Relaxed surfaces of Sc5AsTe5 (C2/m)

Miller indices refer to the conventional cell with roughly a = 12.9 Å, b = 5.8 Å, c = 8.2 Å, beta = 108.5°. A slab's termination, or an adsorbate's site, needn't be the most stable one. Unless it was free, the lattice is the bulk crystal's, which may come from another functional.

A (010) slab (4 As, 20 Sc and 20 Te atoms), relaxed in r2SCAN:
44
Lattice="8.1665 0 0 -4.0385 12.2606 0 0 0 23.6075" pbc="T T F"
Te -2.019 6.13 6.92
Te 2.022 2.119 7.246
Te 2.106 10.141 7.246
Te 6.205 2.169 7.281
Te -2.077 10.092 7.281
As 2.064 6.13 7.581
Sc 0 0 7.749
Sc 0.111 4.244 7.682
Sc 3.989 4.211 7.683
Sc 0.139 8.05 7.683
Sc 4.017 8.016 7.682
Te 4.083 0 10.189
Sc 1.95 1.918 10.209
Sc 6.224 1.893 10.214
Sc 2.178 10.342 10.209
Sc -2.096 10.367 10.214
As 0 0 10.38
Te 4.115 4.042 10.444
Te 0.013 8.218 10.444
Te -0.046 4.118 10.467
Sc 2.064 6.13 10.457
Te 4.174 8.143 10.467
Te 2.11 2.012 13.141
Te 2.018 10.248 13.141
Sc 0 0 13.15
Te 6.116 2.088 13.163
As 2.064 6.13 13.227
Te -1.987 10.172 13.163
Sc 0.114 4.212 13.398
Sc 4.007 4.237 13.394
Te -2.019 6.13 13.419
Sc 0.121 8.023 13.394
Sc 4.014 8.049 13.398
Sc 1.953 1.886 15.925
Sc 6.241 1.92 15.925
Sc 2.064 6.13 15.859
Sc -2.113 10.341 15.925
Sc 2.175 10.375 15.925
As 0 0 16.027
Te 4.026 3.961 16.327
Te 0.102 8.299 16.327
Te 0.042 4.011 16.361
Te 4.086 8.25 16.361
Te 4.083 0 16.688

A (20-1) slab (2 As, 10 Sc and 10 Te atoms), relaxed in r2SCAN with the first 11 atoms held:
22
Lattice="5.805 0 0 2.9025 8.6499 0 0 0 23.8061" pbc="T T F"
Sc 0 0 10.517
As 2.903 0 10.517
Te 5.805 2.921 10.466
Sc 5.805 5.955 10.476
Sc 2.903 2.695 10.559
Te 2.903 5.729 10.568
Sc 2.903 0.017 13.238
Te 5.805 0.036 13.431
Te 2.903 2.881 13.411
Te 5.805 5.726 13.391
Sc 2.903 5.745 13.584
Te 5.805 0.087 7.517
Te 2.903 2.817 7.513
Te 5.805 5.796 7.555
Sc 5.805 2.998 7.695
Sc 5.805 8.592 7.931
Sc 2.903 3.108 16.174
Sc 5.805 5.732 16.182
Sc 2.903 8.422 16.192
As 2.903 5.768 16.336
Te 2.903 0.017 16.508
Te 5.805 2.865 16.865
